Relaxed point defects in Mn3Co4Ga (I4/mmm)

Each is one defect in a periodic cell, named by the atoms that it adds and removes. Nearby atoms may have rearranged, and its site needn't be the most stable one. Unless it was free, the lattice is the bulk crystal's, which may come from another functional.

One interstitial H atom (Co20Ga5HMn15, net moment 61.7 μB), relaxed in r2SCAN with the lattice free:
41
Lattice="-6.0185 2.0021 5.7268 6.0163 -2.0042 5.7252 2.008 6.0184 5.7245" pbc="T T T"
Mn 0.013 0.024 2.856
Co 2.01 0.029 4.243
Co 0.018 2.03 4.239
Mn -2.023 1.997 5.646
Ga 0.01 0.016 5.705
Ga 4.027 0.028 5.712
Mn 2.037 2.034 5.7
Ga 0.039 4.052 5.688
Co 2.019 0.032 7.177
Co 6.032 0.025 7.178
Co -4.006 2.028 7.179
Co 0.073 2.005 7.163
Co 4.032 2.032 7.179
H -1.403 2.616 7.172
Co 2.025 4.034 7.175
Co -2.013 4.091 7.162
Co 0.014 6.043 7.173
Mn 4.028 0.026 8.548
Mn 0.012 0.016 8.557
Mn 2.032 2.031 8.589
Mn 6.034 2.03 8.583
Mn -4.003 4.036 8.56
Mn 0.029 4.043 8.57
Mn 4.025 4.035 8.554
Mn -1.989 6.05 8.583
Mn -2.022 2 8.653
Co 2.013 0.024 9.955
Co 0.018 2.024 9.962
Co 4.03 2.034 9.966
Co -1.988 4.039 9.96
Co 2.024 4.036 9.961
Co 6.034 4.033 9.966
Co -3.989 6.04 9.958
Co 0.014 6.037 9.954
Mn 0.014 0.023 11.435
Ga 2.014 2.03 11.427
Mn 0.016 4.031 11.433
Mn 4.026 4.05 11.427
Ga -1.991 6.039 11.434
Co 2.024 4.034 12.903
Co 0.015 6.031 12.903

One Mn vacancy (Co36Ga9Mn26, net moment 114.6 μB), relaxed in r2SCAN:
71
Lattice="-6.0043 -6.0043 -5.7084 -6.0043 6.0043 -5.7084 6.0043 6.0043 -5.7084" pbc="T T T"
Mn -3.987 3.989 -14.292
Mn -3.987 8.019 -14.292
Co -8.005 2.003 -12.893
Co -3.986 2.004 -12.86
Co -6.008 4.042 -12.904
Co -2.001 4.004 -12.88
Co -4.049 6.004 -12.917
Co -2.001 8.005 -12.88
Mn -12.002 0 -11.411
Ga -9.994 2.005 -11.424
Ga -6.025 2.015 -11.438
Ga -1.995 1.998 -11.401
Mn -4.002 4.024 -11.428
Ga -5.998 6.004 -11.372
Ga -2.007 6.004 -11.426
Mn -4.002 7.984 -11.428
Ga -1.995 10.011 -11.401
Co -6 0 -9.957
Co -8.002 1.995 -9.956
Co -4.022 2.033 -9.99
Co 0.01 1.993 -9.952
Co -2.001 3.995 -9.962
Co -0.003 6.004 -9.953
Co -2.001 8.013 -9.962
Co 0.01 10.015 -9.952
Co -10.02 0 -9.942
Co -6.003 3.996 -9.948
Co -3.997 6.004 -9.948
Mn -6.001 -1.998 -8.578
Mn -2.009 -1.957 -8.613
Mn -3.982 0 -8.553
Co -0.018 0 -8.564
Mn -6.001 1.997 -8.578
Mn -2.009 1.956 -8.613
Mn -8.003 4.002 -8.55
Mn -6.002 6.004 -8.573
Mn -2.003 6.004 -8.586
Mn 1.994 6.004 -8.583
Mn -8.006 0 -8.549
Mn -4.002 3.999 -8.547
Mn -0.001 3.995 -8.549
Mn -0.001 8.013 -8.549
Co -6.017 -4.002 -7.152
Co -3.998 -1.998 -7.178
Co -6.002 0 -7.175
Co -1.945 0 -7.164
Co -3.998 1.998 -7.178
Co -0.003 1.962 -7.196
Co -6.017 4.001 -7.152
Co -2.001 4.001 -7.185
Co 2.018 4 -7.152
Co -3.998 6.004 -7.171
Co -0.013 6.004 -7.178
Co 3.994 6.004 -7.177
Mn -6.002 -1.988 -5.711
Mn -2.003 -2.003 -5.71
Ga -3.992 0 -5.714
Mn -6.002 1.987 -5.711
Mn -2.003 2.003 -5.71
Ga -3.989 3.999 -5.716
Ga -0.021 3.989 -5.729
Mn -2.002 6.004 -5.711
Mn 1.956 6.004 -5.724
Co 1.982 3.971 -4.281
Co -4.005 -2.001 -4.245
Co -2.005 0 -4.241
Co -4.005 2.001 -4.245
Co 0.001 2.008 -4.24
Co -1.997 4.009 -4.247
Mn -1.998 2.002 -2.842
Mn 2.002 2.005 -2.838
